Relaxed crystal structures

LaHSe (P63/mmc), relaxed in r2SCAN:
{"group": "P6_3/mmc", "cell": {"a": 4.121, "c": 8.079}, "sites": [["La", "2c", "1/3", "2/3", 0.25], ["H", "2d", "1/3", "2/3", 0.75], ["Se", "2a", 0, 0, 0]]}

KLaSe2 (R-3m), relaxed in r2SCAN:
{"group": "R-3m", "cell": {"a": 4.44, "c": 22.804}, "sites": [["K", "3a", 0, 0, 0], ["La", "3b", 0, 0, 0.5], ["Se", "6c", 0, 0, 0.2379]]}

LaYSe3 (Pnma), relaxed in r2SCAN:
{"group": "Pnma", "cell": {"a": 15.587, "b": 10.269, "c": 6.996}, "sites": [["La", "4c", 0.1845, 0.25, 0.8673], ["La", "4c", 0.9273, 0.25, 0.0535], ["Y", "8d", 0.1214, 0.0058, 0.4148], ["Se", "4c", 0.0995, 0.25, 0.2481], ["Se", "4c", 0.8552, 0.25, 0.4467], ["Se", "8d", 0.0364, 0.0625, 0.7663], ["Se", "8d", 0.2827, 0.0687, 0.5871]]}

LaLuSe2S (P21/m), relaxed in r2SCAN:
{"group": "P2_1/m", "cell": {"a": 11.662, "b": 9.794, "c": 6.894, "beta": 95.86}, "sites": [["La", "2e", 0.2463, 0.25, 0.4356], ["La", "2e", 0.9039, 0.25, 0.5615], ["La", "2e", 0.5736, 0.25, 0.028], ["Lu", "4f", 0.1613, 0.0055, 0.9408], ["Lu", "2d", 0.5, 0, 0.5], ["S", "2e", 0.131, 0.25, 0.7826], ["S", "2e", 0.8078, 0.25, 0.928], ["S", "2e", 0.474, 0.25, 0.6288], ["Se", "4f", 0.0486, 0.0599, 0.2719], ["Se", "4f", 0.3773, 0.0638, 0.1466], ["Se", "4f", 0.7109, 0.0636, 0.3632]]}

LaYSe2S (P21/m), relaxed in r2SCAN:
{"group": "P2_1/m", "cell": {"a": 11.789, "b": 9.88, "c": 6.974, "beta": 95.8}, "sites": [["La", "2e", 0.2454, 0.25, 0.435], ["La", "2e", 0.9035, 0.25, 0.561], ["La", "2e", 0.5733, 0.25, 0.0266], ["Y", "4f", 0.1613, 0.0059, 0.9403], ["Y", "2d", 0.5, 0, 0.5], ["S", "2e", 0.1285, 0.25, 0.773], ["S", "2e", 0.8042, 0.25, 0.9204], ["S", "2e", 0.4682, 0.25, 0.637], ["Se", "4f", 0.0495, 0.0619, 0.2751], ["Se", "4f", 0.3783, 0.0664, 0.1453], ["Se", "4f", 0.7118, 0.0667, 0.3645]]}

LaLuSeS2 (Pnma), relaxed in r2SCAN:
{"group": "Pnma", "cell": {"a": 15.109, "b": 9.766, "c": 6.777}, "sites": [["La", "4c", 0.1866, 0.25, 0.8785], ["La", "4c", 0.9237, 0.25, 0.0675], ["Lu", "8d", 0.1259, 0.0086, 0.4104], ["S", "4c", 0.1001, 0.25, 0.2531], ["S", "4c", 0.8594, 0.25, 0.4643], ["Se", "8d", 0.0364, 0.0584, 0.7646], ["S", "8d", 0.2806, 0.0648, 0.5915]]}

La3Lu3Se7S2 (P21/m), relaxed in r2SCAN:
{"group": "P2_1/m", "cell": {"a": 11.434, "b": 10.209, "c": 6.847, "beta": 97.06}, "sites": [["La", "2e", 0.2446, 0.25, 0.4075], ["La", "2e", 0.9027, 0.25, 0.5402], ["La", "2e", 0.5586, 0.25, 0.068], ["Lu", "4f", 0.1682, 0.0042, 0.9528], ["Lu", "2d", 0.5, 0, 0.5], ["Se", "2e", 0.1393, 0.25, 0.7886], ["Se", "2e", 0.7966, 0.25, 0.9146], ["Se", "2e", 0.4799, 0.25, 0.6381], ["Se", "4f", 0.0464, 0.0587, 0.2725], ["S", "4f", 0.3744, 0.0716, 0.1637], ["Se", "4f", 0.7083, 0.0647, 0.3562]]}

BaLa2Se4 (I-42d), relaxed in r2SCAN:
{"group": "I-42d", "cell": {"a": 9.329, "c": 9.266}, "sites": [["Ba", "4a", 0, 0, 0], ["La", "8d", 0.3747, 0.25, 0.125], ["Se", "16e", 0.0766, 0.33, 0.9381]]}
